Relaxed structures from a DFT study of interstitial H at the coincidence interface of C54 TiSi2(001) with Ru(0001)

They can include metastable forms and reference structures, such as a clean host or a free molecule. Learned potentials proposed many of the starting structures, and made any amorphous part.

A periodic cell (HRu48Si56Ti28), relaxed in r2SCAN with the first 24 atoms held:
133
Lattice="9.5153 0 0 4.7153 8.2648 0 -1.969 -2.0813 23.2306" pbc="T T T"
Ru 2.445 -1.379 18.909
Ru 7.202 -1.379 18.909
Ru 4.803 2.753 18.909
Ru 9.56 2.753 18.909
Ru 0.071 0.02 18.952
Ru 4.828 0.02 18.952
Ru 2.451 1.391 18.99
Ru 7.209 1.391 18.99
Ru 2.429 4.152 18.952
Ru 7.186 4.152 18.952
Ru 4.808 5.523 18.99
Ru 9.566 5.523 18.99
Si -0.658 -1.303 20.881
Si 4.1 -1.303 20.881
Si 1.756 -0.006 20.886
Si 6.514 -0.006 20.886
Si 1.7 2.829 20.881
Si 6.458 2.829 20.881
Si 4.114 4.127 20.886
Si 8.872 4.127 20.886
Ti 4.128 1.396 21.057
Ti 8.885 1.396 21.057
Ti 6.485 5.529 21.057
Ti 11.243 5.529 21.057
Si 0.184 0.109 2.022
Si 4.94 0.109 2.021
Ti 2.599 1.503 2.033
Ti 7.358 1.502 2.03
Si 5.016 2.899 2.022
Si 9.77 2.901 2.03
Si 2.54 4.242 2.019
Si 7.3 4.24 2.022
Ti 4.958 5.634 2.027
Ti 9.713 5.635 2.032
Si 7.37 7.032 2.028
Si 12.119 7.035 2.018
Ti 3.776 3.569 4.144
Si 3.741 6.342 4.131
Si 3.822 0.834 4.159
Si 8.581 0.845 4.159
Si 1.376 2.18 4.159
Si 6.132 2.176 4.152
Ti 8.532 3.575 4.16
Si 6.176 4.973 4.155
Si 10.932 4.969 4.156
Si 8.488 6.312 4.16
Ti 6.134 7.71 4.157
Ti 10.892 7.708 4.154
Si 3.727 5.021 6.202
Ti 3.8 -0.554 6.289
Ti 8.557 -0.55 6.279
Si 1.455 0.856 6.288
Si 6.209 0.851 6.287
Si 3.755 2.173 6.289
Si 8.513 2.172 6.297
Ti 6.166 3.576 6.269
Ti 10.917 3.578 6.286
Si 8.571 4.981 6.29
Si 6.113 6.313 6.289
Si 10.853 6.31 6.288
Si 4.889 4.4 8.212
Si 2.58 0.091 8.412
Si 7.334 0.09 8.409
Si 2.653 2.941 8.42
Si 7.373 2.936 8.425
Si 9.687 4.217 8.415
Ti 7.347 5.649 8.448
Ti 12.095 5.645 8.439
Si 4.99 7.092 8.422
Si 9.743 7.06 8.423
Ti 4.984 1.504 8.457
Ti 9.744 1.52 8.454
H 5.129 3.943 9.776
Ti 2.517 1.511 10.495
Ti 7.273 1.502 10.5
Ti 4.893 5.623 10.47
Ti 9.65 5.637 10.506
Si 0.122 0.125 10.667
Si 4.869 0.08 10.671
Si 9.681 2.811 10.677
Si 2.483 4.273 10.681
Si 7.285 4.272 10.687
Si 7.272 6.937 10.676
Si 12.048 6.936 10.673
Si 4.885 2.626 10.821
Ru 1.664 0.003 12.563
Ru 6.425 0.001 12.562
Ru 1.654 2.744 12.619
Ru 6.429 2.752 12.632
Ru 4.015 4.14 12.586
Ru 8.793 4.135 12.576
Ru 6.369 5.5 12.649
Ru 4.016 6.874 12.614
Ru 8.765 6.875 12.621
Ru 4.005 1.334 12.698
Ru 8.775 1.369 12.655
Ru 11.135 5.502 12.662
Ru 0.073 0.002 14.749
Ru 2.423 1.376 14.743
Ru 7.196 1.372 14.73
Ru 9.569 2.746 14.75
Ru 4.797 5.506 14.729
Ru 9.552 5.506 14.733
Ru 11.928 6.886 14.748
Ru 4.839 -0.01 14.762
Ru 4.812 2.747 14.75
Ru 2.43 4.134 14.754
Ru 7.192 4.143 14.755
Ru 7.167 6.881 14.751
Ru -0.715 -1.378 16.814
Ru 4.043 -1.38 16.817
Ru 1.66 0 16.814
Ru 6.422 0.003 16.816
Ru 4.019 1.374 16.84
Ru 8.778 1.375 16.84
Ru 1.642 2.757 16.817
Ru 6.402 2.755 16.813
Ru 4.021 4.136 16.814
Ru 8.779 4.134 16.816
Ru 6.375 5.509 16.839
Ru 11.135 5.509 16.839
Si 0.578 -1.963 23.14
Si 5.336 -1.96 23.137
Ti 3.001 -0.579 23.097
Ti 7.758 -0.577 23.099
Si 0.666 0.801 23.13
Si 5.424 0.803 23.13
Si 2.935 2.169 23.137
Si 7.693 2.169 23.14
Ti 5.359 3.555 23.099
Ti 10.116 3.554 23.097
Si 3.024 4.936 23.13
Si 7.781 4.934 23.13

A periodic cell (HRu48Si56Ti28), relaxed in r2SCAN with the first 24 atoms held:
133
Lattice="9.5153 0 0 4.7153 8.2648 0 -1.969 -2.0813 23.2306" pbc="T T T"
Ru 2.445 -1.379 18.909
Ru 7.202 -1.379 18.909
Ru 4.803 2.753 18.909
Ru 9.56 2.753 18.909
Ru 0.071 0.02 18.952
Ru 4.828 0.02 18.952
Ru 2.451 1.391 18.99
Ru 7.209 1.391 18.99
Ru 2.429 4.152 18.952
Ru 7.186 4.152 18.952
Ru 4.808 5.523 18.99
Ru 9.566 5.523 18.99
Si -0.658 -1.303 20.881
Si 4.1 -1.303 20.881
Si 1.756 -0.006 20.886
Si 6.514 -0.006 20.886
Si 1.7 2.829 20.881
Si 6.458 2.829 20.881
Si 4.114 4.127 20.886
Si 8.872 4.127 20.886
Ti 4.128 1.396 21.057
Ti 8.885 1.396 21.057
Ti 6.485 5.529 21.057
Ti 11.243 5.529 21.057
Si 0.178 0.09 2.024
Si 4.934 0.09 2.025
Ti 2.592 1.484 2.035
Ti 7.349 1.485 2.034
Si 5.006 2.881 2.03
Si 9.762 2.881 2.032
Si 2.534 4.223 2.023
Si 7.292 4.222 2.026
Ti 4.95 5.616 2.033
Ti 9.706 5.617 2.035
Si 7.364 7.014 2.032
Si 12.116 7.016 2.026
Si 3.72 6.296 4.145
Si 3.812 0.807 4.161
Si 8.567 0.807 4.157
Si 1.365 2.15 4.16
Si 6.122 2.152 4.162
Ti 3.762 3.545 4.156
Ti 8.522 3.547 4.163
Si 6.167 4.942 4.162
Si 10.925 4.942 4.16
Si 8.479 6.283 4.163
Ti 6.123 7.677 4.163
Ti 10.879 7.678 4.162
Si 1.437 0.816 6.293
Si 6.195 0.821 6.293
Si 3.732 2.137 6.29
Si 8.505 2.133 6.288
Ti 6.14 3.547 6.285
Ti 10.9 3.546 6.283
Si 3.783 4.982 6.256
Si 8.553 4.951 6.294
Si 6.091 6.269 6.303
Si 10.847 6.27 6.296
Ti 8.503 7.681 6.288
Ti 13.257 7.68 6.28
Si 4.762 4.12 8.338
Si 2.561 0.045 8.413
Si 7.315 0.046 8.415
Si 2.561 2.863 8.433
Si 7.394 2.856 8.395
Si 9.675 4.179 8.417
Si 4.956 7.044 8.418
Si 9.724 7.027 8.427
Ti 4.964 1.481 8.46
Ti 9.72 1.464 8.459
Ti 7.326 5.591 8.469
Ti 12.081 5.595 8.455
H 6.074 4.65 9.479
Ti 2.479 1.447 10.509
Ti 7.242 1.476 10.499
Ti 4.831 5.578 10.474
Ti 9.614 5.603 10.501
Si 0.097 0.099 10.682
Si 4.857 0.092 10.676
Si 4.856 2.728 10.712
Si 9.655 2.776 10.686
Si 2.451 4.224 10.681
Si 7.312 4.215 10.739
Si 7.254 6.919 10.697
Si 12.007 6.908 10.676
Ru 1.663 0.015 12.583
Ru 6.423 0.011 12.565
Ru 1.655 2.755 12.614
Ru 6.413 2.758 12.599
Ru 8.81 4.145 12.619
Ru 4.022 4.151 12.568
Ru 6.375 5.515 12.646
Ru 4.017 6.885 12.598
Ru 8.773 6.888 12.622
Ru 4.011 1.372 12.664
Ru 8.77 1.38 12.656
Ru 11.128 5.511 12.659
Ru 2.436 1.384 14.733
Ru 7.192 1.384 14.724
Ru 4.813 2.76 14.746
Ru 7.19 4.145 14.748
Ru 4.795 5.515 14.723
Ru 9.557 5.52 14.739
Ru 7.17 6.891 14.747
Ru 11.932 6.894 14.745
Ru 0.073 0.01 14.751
Ru 4.837 0.011 14.753
Ru 9.573 2.752 14.755
Ru 2.435 4.145 14.753
Ru -0.713 -1.374 16.813
Ru 4.043 -1.371 16.815
Ru 1.663 0.007 16.814
Ru 6.423 0.009 16.813
Ru 4.021 1.381 16.839
Ru 8.776 1.379 16.84
Ru 1.645 2.761 16.816
Ru 6.402 2.761 16.812
Ru 4.023 4.141 16.812
Ru 8.778 4.14 16.815
Ru 6.375 5.514 16.838
Ru 11.138 5.515 16.84
Si 0.571 -1.978 23.142
Si 5.329 -1.976 23.141
Ti 2.994 -0.593 23.1
Ti 7.752 -0.592 23.1
Si 0.659 0.787 23.133
Si 5.417 0.789 23.133
Si 2.929 2.154 23.142
Si 7.687 2.154 23.142
Ti 5.352 3.54 23.101
Ti 10.109 3.539 23.099
Si 3.017 4.92 23.132
Si 7.774 4.92 23.132

A periodic cell (HRu48Si56Ti28), relaxed in r2SCAN with the first 24 atoms held:
133
Lattice="9.5153 0 0 4.7153 8.2648 0 -1.969 -2.0813 23.2306" pbc="T T T"
Ru 2.445 -1.379 18.909
Ru 7.202 -1.379 18.909
Ru 4.803 2.753 18.909
Ru 9.56 2.753 18.909
Ru 0.071 0.02 18.952
Ru 4.828 0.02 18.952
Ru 2.451 1.391 18.99
Ru 7.209 1.391 18.99
Ru 2.429 4.152 18.952
Ru 7.186 4.152 18.952
Ru 4.808 5.523 18.99
Ru 9.566 5.523 18.99
Si -0.658 -1.303 20.881
Si 4.1 -1.303 20.881
Si 1.756 -0.006 20.886
Si 6.514 -0.006 20.886
Si 1.7 2.829 20.881
Si 6.458 2.829 20.881
Si 4.114 4.127 20.886
Si 8.872 4.127 20.886
Ti 4.128 1.396 21.057
Ti 8.885 1.396 21.057
Ti 6.485 5.529 21.057
Ti 11.243 5.529 21.057
Si 0.19 0.109 2.023
Si 4.949 0.109 2.024
Ti 2.606 1.502 2.033
Ti 7.363 1.502 2.033
Si 5.019 2.899 2.03
Si 9.776 2.899 2.029
Si 2.548 4.241 2.024
Si 7.306 4.241 2.024
Ti 4.963 5.635 2.034
Ti 9.721 5.634 2.034
Si 7.377 7.031 2.029
Si 12.134 7.031 2.03
Si 3.83 0.838 4.159
Si 8.588 0.838 4.159
Si 1.385 2.183 4.158
Si 6.143 2.182 4.159
Ti 3.785 3.576 4.159
Ti 8.542 3.576 4.158
Si 6.188 4.972 4.16
Si 10.946 4.972 4.16
Si 3.742 6.314 4.16
Si 8.5 6.314 4.159
Ti 6.142 7.707 4.157
Ti 10.9 7.708 4.159
Ti 3.811 -0.553 6.284
Ti 8.568 -0.551 6.287
Si 1.46 0.852 6.282
Si 6.218 0.852 6.288
Si 3.763 2.174 6.292
Si 8.517 2.175 6.289
Ti 6.167 3.58 6.284
Ti 10.924 3.579 6.283
Si 3.818 4.985 6.287
Si 8.576 4.986 6.287
Si 6.117 6.307 6.293
Si 10.877 6.306 6.294
Si 2.583 0.1 8.402
Si 7.343 0.096 8.412
Ti 4.993 1.511 8.448
Ti 9.752 1.522 8.435
Si 2.633 2.933 8.413
Si 7.394 2.931 8.416
Si 4.944 4.22 8.407
Si 9.699 4.227 8.41
Ti 7.346 5.645 8.447
Ti 12.109 5.646 8.449
Si 4.991 7.074 8.425
Si 9.747 7.064 8.42
Ti 2.533 1.523 10.492
Ti 7.274 1.52 10.502
Ti 4.879 5.637 10.48
Ti 9.651 5.64 10.502
Si 0.1 0.2 10.64
Si 7.35 6.981 10.626
Si 4.89 0.148 10.667
Si 4.925 2.826 10.663
Si 9.681 2.826 10.663
Si 2.487 4.275 10.662
Si 7.237 4.274 10.655
Si 12.035 6.952 10.656
H 5.549 6.766 11.978
Ru 1.678 0.038 12.536
Ru 6.42 0.001 12.561
Ru 6.407 2.745 12.615
Ru 1.654 2.753 12.611
Ru 4.017 4.131 12.555
Ru 8.772 4.138 12.557
Ru 3.941 6.894 12.635
Ru 8.772 6.884 12.611
Ru 4.012 1.376 12.657
Ru 8.767 1.379 12.652
Ru 6.416 5.442 12.683
Ru 11.124 5.502 12.657
Ru 4.828 0.005 14.749
Ru 2.432 1.376 14.729
Ru 7.191 1.375 14.73
Ru 4.809 2.751 14.746
Ru 9.568 2.752 14.746
Ru 2.428 4.137 14.748
Ru 4.787 5.503 14.737
Ru 9.547 5.509 14.729
Ru 7.174 6.89 14.747
Ru 0.072 0.015 14.751
Ru 7.195 4.118 14.769
Ru 11.909 6.881 14.759
Ru -0.718 -1.374 16.813
Ru 4.04 -1.376 16.812
Ru 1.662 0.005 16.815
Ru 6.417 0.003 16.813
Ru 4.016 1.378 16.838
Ru 8.776 1.376 16.838
Ru 1.644 2.755 16.812
Ru 6.397 2.751 16.818
Ru 4.017 4.133 16.811
Ru 8.78 4.134 16.814
Ru 6.378 5.508 16.838
Ru 11.132 5.506 16.842
Si 0.581 -1.963 23.142
Si 5.338 -1.963 23.142
Ti 3.003 -0.578 23.1
Ti 7.761 -0.578 23.1
Si 0.668 0.803 23.131
Si 5.426 0.802 23.131
Si 2.938 2.17 23.142
Si 7.696 2.17 23.142
Ti 5.361 3.554 23.1
Ti 10.119 3.554 23.1
Si 3.026 4.935 23.13
Si 7.784 4.935 23.131

A slab (HRu48Si56Ti28), relaxed in r2SCAN with the first 24 atoms held:
133
Lattice="9.5153 0 0 4.7153 8.2648 0 0 0 34.15" pbc="T T F"
Ru 4.803 2.753 12.722
Ru 9.56 2.753 12.722
Ru 7.16 6.886 12.722
Ru 11.917 6.886 12.722
Ru 0.071 0.02 12.765
Ru 4.828 0.02 12.765
Ru 2.451 1.391 12.802
Ru 7.209 1.391 12.802
Ru 2.429 4.152 12.765
Ru 7.186 4.152 12.765
Ru 4.808 5.523 12.802
Ru 9.566 5.523 12.802
Si 1.7 2.829 14.694
Si 6.458 2.829 14.694
Si 4.114 4.127 14.698
Si 8.872 4.127 14.698
Si 4.057 6.962 14.694
Si 8.815 6.962 14.694
Si 6.471 8.259 14.698
Si 11.229 8.259 14.698
Ti 4.128 1.396 14.869
Ti 8.885 1.396 14.869
Ti 6.485 5.529 14.869
Ti 11.243 5.529 14.869
H 7.203 1.389 5.518
Ru 1.653 0.017 6.506
Ru 4.018 1.384 6.509
Ru 8.832 1.382 6.478
Ru 1.642 2.754 6.506
Ru 6.384 2.803 6.475
Ru 4.034 4.134 6.507
Ru 8.785 4.15 6.508
Ru 6.385 5.503 6.508
Ru 11.14 5.53 6.508
Ru 4.014 6.885 6.507
Ru 8.778 6.898 6.506
Ru 11.117 8.233 6.476
Ru 0.074 0.01 8.528
Ru 4.828 0.011 8.527
Ru 2.447 1.387 8.527
Ru 7.203 1.388 8.52
Ru 4.813 2.762 8.525
Ru 9.575 2.763 8.524
Ru 2.43 4.145 8.528
Ru 7.189 4.146 8.528
Ru 4.803 5.52 8.527
Ru 9.56 5.519 8.527
Ru 7.173 6.895 8.525
Ru 11.932 6.891 8.526
Ru 1.662 0.005 10.619
Ru 6.42 0.004 10.614
Ru 4.028 1.385 10.641
Ru 8.784 1.385 10.633
Ru 1.638 2.765 10.619
Ru 6.396 2.766 10.614
Ru 4.022 4.135 10.619
Ru 8.779 4.135 10.622
Ru 6.385 5.516 10.638
Ru 11.142 5.519 10.639
Ru 3.997 6.898 10.622
Ru 8.755 6.898 10.62
Si 0.665 0.798 16.948
Si 5.423 0.796 16.946
Ti 5.358 3.549 16.913
Ti 10.116 3.549 16.919
Si 3.023 4.928 16.947
Si 7.781 4.93 16.948
Ti 7.717 7.682 16.919
Ti 12.474 7.682 16.913
Si 2.935 2.162 16.959
Si 7.693 2.164 16.958
Si 5.293 6.296 16.958
Si 10.05 6.294 16.96
Si 3.045 0.809 19.085
Si 7.805 0.807 19.074
Si 5.333 2.153 19.067
Si 10.092 2.15 19.079
Ti 2.989 3.546 19.087
Ti 7.75 3.544 19.087
Si 5.405 4.939 19.074
Si 10.161 4.941 19.085
Si 7.692 6.283 19.079
Si 12.448 6.285 19.067
Ti 5.35 7.677 19.087
Ti 10.105 7.678 19.087
Si 4.164 0.085 21.217
Si 8.92 0.082 21.21
Ti 1.808 1.476 21.223
Ti 6.565 1.476 21.198
Si 4.214 2.871 21.21
Si 8.969 2.868 21.217
Si 6.52 4.214 21.209
Si 11.28 4.217 21.217
Ti 4.165 5.609 21.198
Ti 8.923 5.609 21.223
Si 6.569 7 21.217
Si 11.329 7.003 21.209
Si 6.525 0.081 23.322
Ti 4.189 1.489 23.341
Ti 8.946 1.464 23.341
Si 6.609 2.87 23.323
Si 4.125 4.213 23.322
Ti 6.546 5.596 23.341
Ti 11.304 5.622 23.341
Si 4.209 7.002 23.323
Si 1.804 0.063 23.355
Si 1.815 2.888 23.355
Si 8.92 4.195 23.355
Si 8.93 7.021 23.355
Ti 5.366 3.541 25.435
Ti 12.482 7.673 25.435
Si 0.656 0.764 25.472
Si 5.42 0.847 25.484
Si 7.713 2.103 25.484
Si 2.962 2.186 25.471
Si 7.772 4.896 25.472
Si 3.02 4.979 25.484
Si 5.313 6.236 25.484
Si 10.077 6.318 25.471
Ti 10.124 3.541 25.554
Ti 7.724 7.673 25.554
Si 3.011 1.016 27.614
Si 10.123 1.933 27.615
Ti 7.813 3.457 27.604
Ti 2.92 3.625 27.604
Si 10.128 5.15 27.615
Si 7.722 6.065 27.615
Ti 5.413 7.589 27.604
Ti 10.036 7.758 27.604
Si 7.83 0.663 27.66
Si 5.304 2.285 27.66
Si 5.429 4.797 27.659
Si 12.42 6.416 27.659

A slab (HRu48Si56Ti28), relaxed in r2SCAN with the first 24 atoms held:
133
Lattice="9.5153 0 0 4.7153 8.2648 0 0 0 34.15" pbc="T T F"
Ru 4.803 2.753 12.722
Ru 9.56 2.753 12.722
Ru 7.16 6.886 12.722
Ru 11.917 6.886 12.722
Ru 0.071 0.02 12.765
Ru 4.828 0.02 12.765
Ru 2.451 1.391 12.802
Ru 7.209 1.391 12.802
Ru 2.429 4.152 12.765
Ru 7.186 4.152 12.765
Ru 4.808 5.523 12.802
Ru 9.566 5.523 12.802
Si 1.7 2.829 14.694
Si 6.458 2.829 14.694
Si 4.114 4.127 14.698
Si 8.872 4.127 14.698
Si 4.057 6.962 14.694
Si 8.815 6.962 14.694
Si 6.471 8.259 14.698
Si 11.229 8.259 14.698
Ti 4.128 1.396 14.869
Ti 8.885 1.396 14.869
Ti 6.485 5.529 14.869
Ti 11.243 5.529 14.869
H 10.355 6.888 5.457
Ru 1.665 0.01 6.505
Ru 6.425 0.01 6.483
Ru 4.025 1.396 6.507
Ru 8.795 1.377 6.506
Ru 1.642 2.762 6.504
Ru 6.401 2.765 6.505
Ru 4.025 4.141 6.505
Ru 8.772 4.123 6.505
Ru 6.392 5.507 6.507
Ru 11.15 5.509 6.487
Ru 4.023 6.897 6.505
Ru 8.756 6.898 6.483
Ru 0.076 0.012 8.527
Ru 4.83 0.013 8.518
Ru 2.443 1.39 8.525
Ru 7.207 1.393 8.533
Ru 4.815 2.765 8.524
Ru 9.573 2.758 8.524
Ru 2.434 4.137 8.533
Ru 7.186 4.141 8.527
Ru 4.807 5.518 8.526
Ru 9.56 5.518 8.518
Ru 7.166 6.893 8.53
Ru 11.933 6.893 8.515
Ru 1.665 0.005 10.622
Ru 6.422 0.004 10.614
Ru 4.026 1.385 10.636
Ru 8.785 1.383 10.642
Ru 1.638 2.765 10.623
Ru 6.395 2.764 10.622
Ru 4.022 4.138 10.623
Ru 8.778 4.136 10.617
Ru 6.385 5.515 10.642
Ru 11.143 5.517 10.634
Ru 3.997 6.898 10.617
Ru 8.753 6.897 10.614
Si 0.665 0.798 16.948
Si 5.422 0.796 16.947
Ti 5.359 3.55 16.913
Ti 10.116 3.55 16.919
Si 3.022 4.928 16.947
Si 7.781 4.93 16.948
Ti 7.716 7.682 16.919
Ti 12.474 7.682 16.913
Si 2.935 2.162 16.96
Si 7.693 2.164 16.958
Si 5.293 6.296 16.957
Si 10.051 6.295 16.96
Si 3.045 0.809 19.085
Si 7.805 0.807 19.074
Si 5.333 2.153 19.067
Si 10.092 2.151 19.079
Ti 2.989 3.546 19.086
Ti 7.749 3.545 19.087
Si 5.405 4.94 19.074
Si 10.16 4.942 19.085
Si 7.692 6.283 19.079
Si 12.449 6.286 19.067
Ti 5.349 7.677 19.086
Ti 10.105 7.678 19.087
Si 4.165 0.086 21.217
Si 8.921 0.084 21.209
Ti 1.808 1.478 21.223
Ti 6.565 1.478 21.198
Si 4.214 2.872 21.209
Si 8.969 2.869 21.217
Si 6.521 4.216 21.21
Si 11.281 4.219 21.217
Ti 4.165 5.61 21.198
Ti 8.923 5.61 21.223
Si 6.569 7.002 21.217
Si 11.328 7.004 21.209
Si 6.526 0.083 23.322
Ti 4.189 1.491 23.34
Ti 8.946 1.465 23.341
Si 6.609 2.871 23.323
Si 4.126 4.215 23.322
Ti 6.546 5.598 23.341
Ti 11.305 5.623 23.341
Si 4.209 7.004 23.323
Si 1.804 0.065 23.354
Si 1.815 2.89 23.355
Si 8.92 4.197 23.355
Si 8.93 7.023 23.355
Ti 5.367 3.543 25.434
Ti 12.482 7.676 25.434
Si 0.657 0.766 25.471
Si 5.421 0.849 25.484
Si 7.714 2.106 25.484
Si 2.962 2.188 25.471
Si 7.772 4.898 25.471
Si 3.021 4.981 25.484
Si 5.314 6.239 25.484
Si 10.078 6.321 25.471
Ti 10.125 3.543 25.553
Ti 7.725 7.676 25.554
Si 3.012 1.02 27.614
Si 10.123 1.935 27.615
Ti 7.814 3.459 27.603
Ti 2.921 3.628 27.603
Si 10.127 5.152 27.614
Si 7.723 6.067 27.615
Ti 5.415 7.592 27.604
Ti 10.037 7.76 27.602
Si 7.832 0.666 27.66
Si 5.304 2.288 27.66
Si 5.43 4.798 27.659
Si 12.422 6.42 27.659

A slab (HRu48Si56Ti28), relaxed in r2SCAN with the first 24 atoms held:
133
Lattice="9.5153 0 0 4.7153 8.2648 0 0 0 34.15" pbc="T T F"
Ru 4.803 2.753 12.722
Ru 9.56 2.753 12.722
Ru 7.16 6.886 12.722
Ru 11.917 6.886 12.722
Ru 0.071 0.02 12.765
Ru 4.828 0.02 12.765
Ru 2.451 1.391 12.802
Ru 7.209 1.391 12.802
Ru 2.429 4.152 12.765
Ru 7.186 4.152 12.765
Ru 4.808 5.523 12.802
Ru 9.566 5.523 12.802
Si 1.7 2.829 14.694
Si 6.458 2.829 14.694
Si 4.114 4.127 14.698
Si 8.872 4.127 14.698
Si 4.057 6.962 14.694
Si 8.815 6.962 14.694
Si 6.471 8.259 14.698
Si 11.229 8.259 14.698
Ti 4.128 1.396 14.869
Ti 8.885 1.396 14.869
Ti 6.485 5.529 14.869
Ti 11.243 5.529 14.869
H 5.609 1.383 5.457
Ru 6.421 0.001 6.484
Ru 4.022 1.382 6.486
Ru 8.803 1.383 6.508
Ru 1.648 2.772 6.505
Ru 6.407 2.768 6.483
Ru 4.012 4.15 6.507
Ru 8.78 4.129 6.505
Ru 6.379 5.519 6.506
Ru 11.137 5.513 6.506
Ru 4.009 6.901 6.504
Ru 8.756 6.884 6.506
Ru 6.378 8.26 6.505
Ru 0.074 0.01 8.527
Ru 4.828 0.01 8.519
Ru 2.436 1.387 8.533
Ru 7.203 1.388 8.518
Ru 4.813 2.762 8.515
Ru 9.575 2.762 8.524
Ru 2.426 4.147 8.527
Ru 7.189 4.151 8.533
Ru 4.8 5.524 8.525
Ru 9.557 5.515 8.526
Ru 7.169 6.891 8.524
Ru 11.932 6.886 8.53
Ru 1.663 0.003 10.623
Ru 6.42 0.002 10.614
Ru 4.025 1.385 10.633
Ru 8.784 1.384 10.636
Ru 1.639 2.766 10.623
Ru 6.394 2.766 10.614
Ru 4.02 4.137 10.616
Ru 8.778 4.134 10.623
Ru 6.382 5.516 10.642
Ru 11.139 5.518 10.642
Ru 3.995 6.899 10.623
Ru 8.753 6.896 10.617
Si 0.665 0.8 16.948
Si 5.423 0.798 16.947
Ti 5.358 3.551 16.913
Ti 10.116 3.552 16.919
Si 3.023 4.931 16.946
Si 7.781 4.932 16.948
Ti 7.716 7.684 16.919
Ti 12.474 7.684 16.913
Si 2.935 2.164 16.96
Si 7.693 2.166 16.958
Si 5.292 6.298 16.958
Si 10.05 6.297 16.959
Si 3.04 0.812 19.085
Si 7.8 0.81 19.074
Si 5.329 2.156 19.067
Si 10.087 2.154 19.079
Ti 2.984 3.549 19.087
Ti 7.745 3.548 19.087
Si 5.4 4.942 19.074
Si 10.156 4.945 19.085
Si 7.687 6.286 19.079
Si 12.444 6.288 19.067
Ti 5.344 7.68 19.087
Ti 10.1 7.681 19.087
Si 4.16 0.09 21.218
Si 8.915 0.088 21.21
Ti 1.803 1.482 21.223
Ti 6.56 1.482 21.199
Si 4.209 2.876 21.21
Si 8.964 2.873 21.218
Si 6.515 4.22 21.21
Si 11.275 4.223 21.218
Ti 4.16 5.614 21.199
Ti 8.918 5.614 21.223
Si 6.564 7.006 21.218
Si 11.324 7.009 21.21
Si 6.516 0.087 23.323
Ti 4.18 1.496 23.341
Ti 8.937 1.47 23.342
Si 6.601 2.876 23.324
Si 4.116 4.22 23.323
Ti 6.537 5.603 23.342
Ti 11.295 5.628 23.341
Si 4.201 7.008 23.324
Si 1.795 0.069 23.355
Si 1.806 2.895 23.355
Si 8.911 4.202 23.355
Si 8.921 7.027 23.356
Ti 5.357 3.549 25.436
Ti 12.473 7.681 25.435
Si 0.647 0.771 25.472
Si 5.411 0.854 25.484
Si 7.705 2.111 25.485
Si 2.953 2.194 25.472
Si 7.763 4.903 25.472
Si 3.011 4.986 25.484
Si 5.304 6.243 25.485
Si 10.068 6.326 25.472
Ti 10.115 3.549 25.554
Ti 7.715 7.681 25.555
Si 3.001 1.025 27.615
Si 10.111 1.941 27.616
Ti 7.802 3.465 27.605
Ti 2.909 3.633 27.604
Si 10.116 5.158 27.615
Si 7.711 6.073 27.615
Ti 5.402 7.597 27.605
Ti 10.025 7.766 27.604
Si 7.818 0.671 27.66
Si 5.294 2.293 27.66
Si 5.418 4.804 27.66
Si 12.409 6.424 27.66
